Relaxed structures from a DFT study of interstitial F at the 90° Shockley partial in Si (Fd-3m)

They can include metastable forms and reference structures, such as a clean host or a free molecule. Learned potentials proposed many of the starting structures, and made any amorphous part.

The defect in the dipole's cell (FSi576, charge -1), relaxed in r2SCAN:
577
Lattice="18.8602 -18.9094 0.0129 21.0645 18.9094 -0.0214 0 0 15.3992" pbc="T T T"
Si 19.653 -16.149 0.023
Si 21.838 -15.345 0.023
Si 15.078 -13.002 0.014
Si 21.746 -12.988 0.015
Si 17.297 -12.206 0.018
Si 23.929 -12.156 0.014
Si 10.545 -9.884 0.013
Si 17.263 -9.842 0.013
Si 23.904 -9.813 0.01
Si 19.487 -9.056 0.013
Si 19.512 -6.698 0.014
Si 26.135 -6.688 0.001
Si 8.261 -5.89 0.009
Si 15.065 -5.904 0.006
Si 21.737 -5.909 0.012
Si 28.349 -5.92 0.016
Si 21.828 -3.553 0.016
Si 28.403 -3.574 0.037
Si 15.161 -3.536 0.006
Si 3.688 -2.759 0.021
Si 17.433 -2.761 0.008
Si 24.054 -2.763 0.014
Si 17.72 -0.411 0.017
Si 24.233 -0.409 0.029
Si 36.78 -0.409 -0.007
Si 1.121 0.401 0.048
Si 19.953 0.399 0.005
Si 26.45 0.378 0.014
Si 20.247 2.748 0.011
Si 34.031 2.697 0.015
Si 7.343 2.792 0.003
Si 13.741 2.895 0.018
Si 29.332 3.368 -0.001
Si 22.497 3.544 0.012
Si 36.236 3.545 0.007
Si 15.95 3.604 0.008
Si 29.358 5.782 -0.002
Si 16.016 5.939 0.007
Si 22.613 5.903 0.006
Si 31.605 6.62 -0.008
Si 18.225 6.713 0.004
Si 24.859 6.676 0.008
Si 24.892 9.042 0.002
Si 18.25 9.059 0.003
Si 13.855 9.831 0.014
Si 20.458 9.85 -0.002
Si 27.13 9.818 0.007
Si 13.836 12.165 0.035
Si 20.427 12.205 -0.005
Si 27.105 12.196 -0.002
Si 16.032 12.947 -0.014
Si 22.636 12.993 -0.005
Si 22.545 15.352 -0.006
Si 18.124 16.133 -0.007
Si 30.62 -2.85 0.104
Si 3.375 -0.397 0.091
Si 7.633 0.428 0.073
Si 13.342 0.613 0.265
Si 31.155 -0.6 0.537
Si 11.131 0.618 1.258
Si 33.326 -0.603 1.657
Si 11.717 -3.431 1.807
Si 10.577 2.871 1.761
Si 16.336 -16.149 1.945
Si 18.534 -15.346 1.948
Si 18.429 -12.99 1.94
Si 25.028 -12.957 1.924
Si 13.896 -12.266 1.936
Si 20.634 -12.198 1.939
Si 13.891 -9.874 1.929
Si 20.599 -9.843 1.935
Si 27.19 -9.814 1.906
Si 9.431 -9.054 1.939
Si 16.13 -9.07 1.94
Si 29.408 -9.09 1.922
Si 22.807 -9.041 1.936
Si 29.406 -6.77 1.926
Si 16.161 -6.694 1.943
Si 22.832 -6.692 1.934
Si 9.435 -6.647 1.928
Si 18.406 -5.914 1.941
Si 25.047 -5.908 1.926
Si 11.685 -5.832 1.869
Si 18.503 -3.55 1.947
Si 25.129 -3.557 1.932
Si 4.839 -3.538 1.95
Si 33.756 -2.89 1.92
Si 20.749 -2.756 1.942
Si 14.052 -2.705 1.911
Si 27.556 -0.426 1.894
Si 23.197 0.407 1.949
Si 37.753 0.404 1.938
Si 23.593 2.747 1.935
Si 4.083 2.76 1.938
Si 16.961 2.751 1.938
Si 32.735 3.369 1.924
Si 19.184 3.548 1.939
Si 25.892 3.506 1.935
Si 6.232 3.61 1.908
Si 12.711 3.733 1.922
Si 32.719 5.784 1.916
Si 19.294 5.904 1.932
Si 25.979 5.875 1.93
Si 12.735 6.041 1.928
Si 28.252 6.607 1.941
Si 14.951 6.74 1.931
Si 21.519 6.699 1.931
Si 8.345 6.773 1.863
Si 28.269 9.011 1.927
Si 14.957 9.067 1.935
Si 21.555 9.058 1.927
Si 23.782 9.845 1.926
Si 17.156 9.85 1.928
Si 17.124 12.193 1.925
Si 23.758 12.209 1.924
Si 19.317 12.988 1.923
Si 25.983 13.004 1.924
Si 19.224 15.338 1.918
Si 21.409 16.142 1.92
Si 21.115 18.503 1.939
Si 31.602 -6.01 1.997
Si 31.583 -3.687 2.043
Si 27.344 -2.784 1.952
Si 7.062 -2.709 1.958
Si 14.519 -0.376 2.012
Si 20.963 -0.399 1.957
Si 4.495 0.414 2.012
Si 16.735 0.398 1.966
Si 30.376 2.625 1.998
Si 6.804 -0.34 2.112
Si 29.79 0.316 2.205
Si 11.231 -0.343 3.464
Si 34.272 0.326 3.677
Si 9.47 3.687 3.697
Si 26.09 -9.067 3.839
Si 12.775 -9.042 3.846
Si 26.092 -6.74 3.85
Si 12.79 -6.641 3.825
Si 28.307 -6.038 3.846
Si 10.659 -2.652 3.755
Si 24.277 -0.404 3.848
Si 36.583 -0.416 3.787
Si 26.504 0.363 3.81
Si 33.99 2.69 3.825
Si 13.681 2.785 3.829
Si 36.213 3.523 3.836
Si 9.452 6.012 3.765
Si 24.909 9.062 3.848
Si 27.153 9.851 3.846
Si 20.417 12.196 3.85
Si 27.15 12.244 3.842
Si 22.625 12.985 3.847
Si 22.526 15.341 3.845
Si 18.115 16.145 3.837
Si 19.653 -16.149 3.874
Si 21.837 -15.344 3.873
Si 15.066 -13.02 3.858
Si 21.738 -12.993 3.864
Si 17.289 -12.22 3.862
Si 23.928 -12.193 3.859
Si 10.547 -9.884 3.86
Si 17.262 -9.855 3.86
Si 23.892 -9.85 3.857
Si 19.487 -9.064 3.86
Si 19.518 -6.704 3.859
Si 15.05 -5.877 3.866
Si 21.742 -5.906 3.859
Si 8.325 -5.812 3.862
Si 28.327 -3.731 3.853
Si 21.84 -3.551 3.858
Si 34.819 -3.604 3.876
Si 15.119 -3.499 3.874
Si 8.313 -3.395 3.855
Si 3.662 -2.769 3.867
Si 24.065 -2.758 3.855
Si 17.408 -2.748 3.875
Si 3.346 -0.407 3.88
Si 17.684 -0.395 3.941
Si 1.114 0.402 3.867
Si 13.425 0.426 3.904
Si 19.939 0.401 3.908
Si 26.977 2.694 3.879
Si 20.255 2.751 3.865
Si 7.299 2.893 3.859
Si 29.32 3.41 3.949
Si 22.506 3.549 3.859
Si 15.899 3.55 3.857
Si 29.354 5.808 3.899
Si 15.994 5.9 3.853
Si 22.622 5.91 3.854
Si 31.609 6.62 3.85
Si 18.207 6.692 3.855
Si 24.869 6.689 3.851
Si 11.644 6.777 3.85
Si 18.238 9.043 3.852
Si 11.641 9.096 3.854
Si 13.861 9.815 3.866
Si 20.447 9.84 3.853
Si 13.847 12.137 3.887
Si 16.024 12.963 3.856
Si 30.468 -2.88 3.974
Si 7.715 0.604 4.125
Si 29.896 -0.625 4.422
Si 9.913 0.61 5.129
Si 27.712 -0.614 5.54
Si 10.447 2.855 5.63
Si 11.707 -3.441 5.741
Si 33.444 -0.419 5.721
Si 37.672 0.384 5.736
Si 8.358 6.752 5.715
Si 16.297 -16.165 5.791
Si 18.506 -15.364 5.794
Si 18.413 -13.005 5.791
Si 25.026 -12.943 5.797
Si 13.941 -12.218 5.784
Si 20.622 -12.211 5.79
Si 20.588 -9.855 5.788
Si 13.915 -9.841 5.77
Si 27.196 -9.825 5.76
Si 9.431 -9.058 5.787
Si 16.15 -9.055 5.783
Si 22.795 -9.06 5.781
Si 29.402 -9.062 5.789
Si 9.434 -6.656 5.785
Si 16.179 -6.687 5.78
Si 22.817 -6.713 5.784
Si 29.399 -6.742 5.794
Si 31.607 -6.006 5.815
Si 18.423 -5.909 5.784
Si 25.027 -5.94 5.776
Si 11.68 -5.839 5.764
Si 4.826 -3.557 5.78
Si 18.526 -3.55 5.785
Si 25.089 -3.603 5.78
Si 27.301 -2.897 5.762
Si 20.775 -2.752 5.787
Si 33.703 -2.786 5.777
Si 7.033 -2.713 5.771
Si 14.011 -2.699 5.823
Si 21.047 -0.402 5.801
Si 4.336 0.408 5.824
Si 23.285 0.404 5.791
Si 16.945 2.749 5.79
Si 30.632 2.669 5.85
Si 4.086 2.772 5.785
Si 23.592 2.753 5.785
Si 19.179 3.543 5.786
Si 25.868 3.524 5.784
Si 32.862 3.489 5.786
Si 6.24 3.631 5.802
Si 12.657 3.59 5.757
Si 12.703 5.935 5.763
Si 19.291 5.901 5.781
Si 25.97 5.891 5.78
Si 32.785 5.864 5.772
Si 14.92 6.687 5.777
Si 21.519 6.692 5.78
Si 28.228 6.66 5.794
Si 14.945 9.021 5.781
Si 28.258 9.043 5.778
Si 21.555 9.051 5.776
Si 17.145 9.827 5.776
Si 23.782 9.835 5.774
Si 17.12 12.172 5.774
Si 23.754 12.198 5.769
Si 19.308 12.993 5.771
Si 25.977 12.987 5.768
Si 19.217 15.351 5.769
Si 21.407 16.147 5.769
Si 21.093 18.509 5.756
Si 31.579 -3.684 5.85
Si 6.539 -0.377 5.883
Si 16.564 0.408 5.861
Si 14.247 -0.335 5.955
Si 31.233 0.356 6.034
Si 9.817 -0.374 7.312
Si 10.408 -2.684 7.598
Si 26.767 0.329 7.562
Si 9.465 3.68 7.589
Si 9.442 6.003 7.643
Si 19.647 -16.152 7.718
Si 21.833 -15.349 7.72
Si 15.07 -13.013 7.715
Si 21.741 -12.992 7.714
Si 17.291 -12.211 7.717
Si 23.924 -12.161 7.713
Si 10.551 -9.877 7.714
Si 17.263 -9.844 7.713
Si 23.899 -9.82 7.709
Si 12.786 -9.061 7.697
Si 19.488 -9.055 7.713
Si 26.105 -9.038 7.686
Si 12.814 -6.675 7.675
Si 19.52 -6.694 7.714
Si 26.125 -6.7 7.7
Si 8.262 -5.89 7.709
Si 15.068 -5.901 7.707
Si 21.748 -5.901 7.712
Si 28.336 -5.941 7.717
Si 28.382 -3.602 7.715
Si 34.8 -3.599 7.696
Si 8.188 -3.515 7.699
Si 15.164 -3.534 7.707
Si 21.852 -3.541 7.714
Si 3.687 -2.76 7.718
Si 17.437 -2.759 7.71
Si 24.087 -2.748 7.705
Si 17.729 -0.408 7.719
Si 24.442 -0.404 7.653
Si 36.674 -0.407 7.697
Si 34.423 0.313 7.72
Si 1.105 0.396 7.725
Si 19.968 0.397 7.707
Si 20.255 2.747 7.711
Si 27.023 2.691 7.666
Si 34.011 2.669 7.715
Si 7.343 2.791 7.703
Si 13.739 2.896 7.719
Si 29.333 3.435 7.708
Si 22.506 3.542 7.712
Si 36.216 3.529 7.705
Si 15.947 3.607 7.71
Si 29.362 5.826 7.7
Si 16.014 5.941 7.708
Si 22.617 5.901 7.707
Si 31.614 6.631 7.696
Si 11.644 6.749 7.684
Si 18.223 6.715 7.705
Si 24.863 6.675 7.708
Si 24.894 9.042 7.703
Si 11.642 9.073 7.692
Si 18.248 9.061 7.703
Si 13.86 9.803 7.701
Si 27.131 9.821 7.709
Si 20.456 9.853 7.699
Si 13.846 12.124 7.711
Si 20.424 12.208 7.695
Si 27.106 12.197 7.699
Si 16.019 12.966 7.689
Si 22.635 12.995 7.694
Si 22.543 15.353 7.692
Si 18.106 16.144 7.692
Si 30.593 -2.881 7.806
Si 3.365 -0.399 7.777
Si 7.635 0.427 7.772
Si 13.336 0.615 7.968
Si 31.073 -0.609 8.169
Si 11.128 0.619 8.961
Si 11.718 -3.43 9.507
Si 10.575 2.871 9.463
Si 16.334 -16.151 9.64
Si 18.531 -15.346 9.644
Si 18.429 -12.99 9.639
Si 25.026 -12.958 9.624
Si 13.899 -12.266 9.638
Si 20.635 -12.196 9.637
Si 13.894 -9.873 9.629
Si 20.603 -9.84 9.635
Si 27.185 -9.816 9.609
Si 9.433 -9.052 9.64
Si 16.133 -9.068 9.64
Si 29.397 -9.085 9.631
Si 22.81 -9.037 9.636
Si 29.394 -6.765 9.637
Si 16.166 -6.691 9.642
Si 22.841 -6.687 9.636
Si 9.436 -6.646 9.629
Si 18.413 -5.91 9.64
Si 25.056 -5.9 9.629
Si 11.686 -5.831 9.569
Si 4.838 -3.538 9.648
Si 18.516 -3.546 9.644
Si 25.147 -3.549 9.631
Si 33.72 -2.868 9.637
Si 20.768 -2.752 9.636
Si 27.365 -2.779 9.643
Si 14.052 -2.705 9.61
Si 33.146 -0.591 9.57
Si 21.038 -0.4 9.626
Si 27.611 -0.43 9.608
Si 23.311 0.39 9.583
Si 37.75 0.403 9.603
Si 23.619 2.739 9.625
Si 4.08 2.76 9.635
Si 16.961 2.754 9.638
Si 32.741 3.368 9.627
Si 19.186 3.548 9.635
Si 25.916 3.487 9.618
Si 6.229 3.609 9.607
Si 12.708 3.734 9.623
Si 32.724 5.783 9.621
Si 19.295 5.904 9.629
Si 25.99 5.864 9.621
Si 12.734 6.042 9.63
Si 28.256 6.617 9.649
Si 14.95 6.74 9.633
Si 21.52 6.698 9.629
Si 8.341 6.771 9.564
Si 28.269 9.017 9.632
Si 14.957 9.067 9.637
Si 21.556 9.058 9.626
Si 23.782 9.845 9.625
Si 17.154 9.854 9.625
Si 17.12 12.198 9.62
Si 23.758 12.21 9.623
Si 19.313 12.994 9.62
Si 25.982 13.004 9.624
Si 19.218 15.344 9.613
Si 21.405 16.144 9.614
Si 21.11 18.505 9.616
Si 31.611 -6.084 9.663
Si 31.6 -3.79 9.695
Si 7.061 -2.709 9.657
Si 14.519 -0.375 9.709
Si 4.488 0.413 9.701
Si 16.733 0.4 9.662
Si 30.387 2.645 9.674
Si 6.8 -0.341 9.808
Si 29.807 0.347 9.831
Si 11.229 -0.344 11.165
Si 34.407 0.335 11.389
Si 9.468 3.688 11.398
Si 12.776 -9.041 11.546
Si 26.105 -9.038 11.541
Si 12.791 -6.641 11.524
Si 10.658 -2.652 11.454
Si 31.099 -0.61 11.499
Si 24.291 -0.403 11.548
Si 36.679 -0.394 11.508
Si 1.117 0.405 11.549
Si 26.52 0.382 11.504
Si 34.005 2.684 11.529
Si 13.681 2.783 11.528
Si 22.513 3.54 11.546
Si 36.219 3.524 11.536
Si 22.625 5.904 11.548
Si 9.452 6.013 11.465
Si 24.874 6.68 11.542
Si 18.238 9.042 11.547
Si 24.91 9.056 11.543
Si 27.153 9.85 11.55
Si 20.416 12.196 11.545
Si 27.148 12.244 11.544
Si 22.624 12.986 11.545
Si 22.525 15.343 11.541
Si 18.122 16.156 11.536
Si 19.656 -16.144 11.57
Si 21.84 -15.338 11.571
Si 15.074 -13.02 11.558
Si 21.744 -12.985 11.563
Si 17.295 -12.215 11.562
Si 23.935 -12.181 11.559
Si 10.549 -9.885 11.561
Si 17.266 -9.851 11.559
Si 23.905 -9.833 11.557
Si 19.49 -9.06 11.559
Si 19.522 -6.701 11.559
Si 26.125 -6.7 11.554
Si 15.051 -5.876 11.564
Si 21.746 -5.902 11.559
Si 28.337 -5.947 11.559
Si 8.324 -5.811 11.562
Si 28.393 -3.612 11.566
Si 34.824 -3.598 11.566
Si 15.122 -3.498 11.571
Si 21.849 -3.547 11.558
Si 8.312 -3.395 11.554
Si 30.594 -2.874 11.595
Si 3.662 -2.768 11.564
Si 24.078 -2.756 11.554
Si 17.413 -2.747 11.568
Si 3.346 -0.406 11.572
Si 17.702 -0.396 11.622
Si 13.424 0.425 11.602
Si 19.967 0.397 11.572
Si 20.262 2.748 11.556
Si 26.993 2.708 11.582
Si 7.297 2.894 11.558
Si 29.343 3.394 11.647
Si 15.898 3.554 11.558
Si 29.363 5.797 11.6
Si 15.993 5.905 11.557
Si 31.613 6.62 11.553
Si 18.207 6.691 11.552
Si 11.644 6.781 11.552
Si 11.642 9.101 11.556
Si 13.863 9.819 11.571
Si 20.447 9.84 11.55
Si 13.852 12.14 11.587
Si 16.029 12.968 11.553
Si 7.709 0.604 11.824
Si 9.909 0.609 12.827
Si 10.446 2.854 13.329
Si 11.707 -3.441 13.439
Si 33.573 -0.4 13.429
Si 37.762 0.401 13.44
Si 8.36 6.759 13.414
Si 16.315 -16.157 13.49
Si 18.519 -15.356 13.496
Si 18.422 -12.997 13.491
Si 25.029 -12.938 13.496
Si 13.944 -12.217 13.481
Si 20.629 -12.205 13.49
Si 13.916 -9.841 13.469
Si 20.593 -9.849 13.487
Si 27.202 -9.815 13.459
Si 9.429 -9.06 13.486
Si 16.15 -9.054 13.482
Si 22.8 -9.052 13.481
Si 29.405 -9.044 13.487
Si 9.433 -6.657 13.484
Si 16.177 -6.687 13.479
Si 22.821 -6.706 13.485
Si 29.412 -6.717 13.491
Si 31.62 -5.981 13.519
Si 18.421 -5.91 13.482
Si 25.032 -5.929 13.479
Si 11.679 -5.84 13.463
Si 31.609 -3.657 13.538
Si 4.823 -3.555 13.48
Si 18.523 -3.551 13.481
Si 25.096 -3.591 13.488
Si 27.311 -2.863 13.492
Si 20.77 -2.754 13.482
Si 33.743 -2.778 13.478
Si 7.031 -2.712 13.471
Si 14.012 -2.699 13.519
Si 27.331 -0.538 13.478
Si 21.024 -0.401 13.489
Si 4.329 0.409 13.524
Si 16.574 0.405 13.548
Si 23.25 0.408 13.477
Si 30.663 2.614 13.532
Si 16.948 2.747 13.485
Si 4.085 2.774 13.484
Si 23.583 2.754 13.483
Si 19.182 3.54 13.479
Si 25.859 3.526 13.481
Si 32.868 3.486 13.48
Si 6.24 3.635 13.502
Si 12.658 3.588 13.455
Si 12.704 5.933 13.461
Si 19.293 5.899 13.477
Si 25.968 5.89 13.478
Si 32.79 5.861 13.473
Si 28.232 6.644 13.494
Si 14.918 6.696 13.482
Si 21.521 6.688 13.474
Si 14.942 9.034 13.491
Si 21.556 9.049 13.472
Si 28.259 9.033 13.48
Si 17.148 9.822 13.473
Si 23.782 9.832 13.47
Si 17.125 12.164 13.466
Si 23.753 12.197 13.466
Si 19.312 12.99 13.47
Si 25.975 12.988 13.468
Si 19.224 15.346 13.462
Si 21.414 16.147 13.469
Si 21.149 18.515 13.467
Si 6.534 -0.375 13.583
Si 14.254 -0.336 13.648
F 28.862 -0.011 13.664
Si 31.345 0.306 13.679
Si 9.815 -0.374 15.011
Si 10.408 -2.685 15.297
Si 9.466 3.681 15.288
Si 9.444 6.005 15.34
Si 12.782 -9.066 15.395
Si 26.111 -9.029 15.385
Si 12.81 -6.678 15.374
Si 34.825 -3.628 15.382
Si 8.187 -3.515 15.398
Si 34.582 0.374 15.355
Si 26.974 2.699 15.386
Si 11.647 6.75 15.379
Si 11.647 9.074 15.383
